Relaxed crystal structures

Rb2Hg3S4 (Ibam), relaxed in r2SCAN+rVV10:
{"group": "Ibam", "cell": {"a": 6.207, "b": 11.271, "c": 14.029}, "sites": [["Rb", "8j", 0.2374, 0.3796, 0], ["Hg", "4a", 0, 0, 0.25], ["Hg", "8g", 0, 0.3436, 0.25], ["S", "16k", 0.2257, 0.1315, 0.1355]]}

Na2Hg3S4 (Ibam), relaxed in r2SCAN+rVV10:
{"group": "Ibam", "cell": {"a": 6.577, "b": 9.636, "c": 13.514}, "sites": [["Na", "8j", 0.1925, 0.3762, 0], ["Hg", "4a", 0, 0, 0.25], ["Hg", "8g", 0, 0.3403, 0.25], ["S", "16k", 0.2433, 0.1281, 0.1275]]}

Na2Hg3S4 (P-1), relaxed in r2SCAN+rVV10:
{"group": "P-1", "cell": {"a": 4.245, "b": 4.353, "c": 12.853, "alpha": 93.47, "beta": 98.06, "gamma": 106.79}, "sites": [["Na", "2i", 0.7134, 0.2137, 0.411], ["Hg", "1a", 0, 0, 0], ["Hg", "2i", 0.2816, 0.5599, 0.2394], ["S", "2i", 0.4832, 0.2382, 0.1257], ["S", "2i", 0.0764, 0.8051, 0.3709]]}

Li2Hg3S4 (P-1), relaxed in r2SCAN+rVV10:
{"group": "P-1", "cell": {"a": 4.079, "b": 4.085, "c": 13.122, "alpha": 94.12, "beta": 92.23, "gamma": 116.98}, "sites": [["Li", "2i", 0.7651, 0.1942, 0.4286], ["Hg", "1a", 0, 0, 0], ["Hg", "2i", 0.3088, 0.5825, 0.2485], ["S", "2i", 0.5077, 0.2672, 0.1259], ["S", "2i", 0.0988, 0.8246, 0.3859]]}

Cu2Hg3S4 (P-1), relaxed in r2SCAN+rVV10:
{"group": "P-1", "cell": {"a": 4.015, "b": 3.956, "c": 13.486, "alpha": 96.91, "beta": 89.12, "gamma": 120.71}, "sites": [["Cu", "2i", 0.7465, 0.1886, 0.4332], ["Hg", "1a", 0, 0, 0], ["Hg", "2i", 0.3115, 0.6431, 0.2465], ["S", "2i", 0.5182, 0.2968, 0.1261], ["S", "2i", 0.0786, 0.8326, 0.395]]}

Ag2Hg3S4 (P-1), relaxed in r2SCAN+rVV10:
{"group": "P-1", "cell": {"a": 4.135, "b": 4.107, "c": 13.193, "alpha": 94.5, "beta": 93.19, "gamma": 113.95}, "sites": [["Ag", "2i", 0.6723, 0.2901, 0.4426], ["Hg", "1a", 0, 0, 0], ["Hg", "2i", 0.2913, 0.5882, 0.2425], ["S", "2i", 0.4943, 0.2593, 0.1246], ["S", "2i", 0.0604, 0.8511, 0.3706]]}

Li2Hg3S4 (C2/m), relaxed in r2SCAN+rVV10:
{"group": "C2/m", "cell": {"a": 7.057, "b": 4.027, "c": 13.146, "beta": 93.13}, "sites": [["Li", "4i", 0.1995, 0, 0.4294], ["Hg", "2a", 0, 0, 0], ["Hg", "4i", 0.6336, 0, 0.2445], ["S", "4i", 0.3825, 0, 0.1164], ["S", "4i", 0.8577, 0, 0.3847]]}

Li2Hg3S4 (Cm), relaxed in r2SCAN+rVV10:
{"group": "Cm", "cell": {"a": 7.019, "b": 4.153, "c": 14.022, "beta": 108.33}, "sites": [["Li", "2a", 0.0225, 0, 0.5576], ["Li", "2a", 0.6853, 0, 0.6979], ["Hg", "2a", 0.1443, 0, 0.1119], ["Hg", "2a", 0.3751, 0, 0.8766], ["Hg", "2a", 0.3674, 0, 0.3785], ["S", "2a", 0.6852, 0, 0.0091], ["S", "2a", 0.0412, 0, 0.2608], ["S", "2a", 0.0647, 0, 0.7472], ["S", "2a", 0.6591, 0, 0.5212]]}
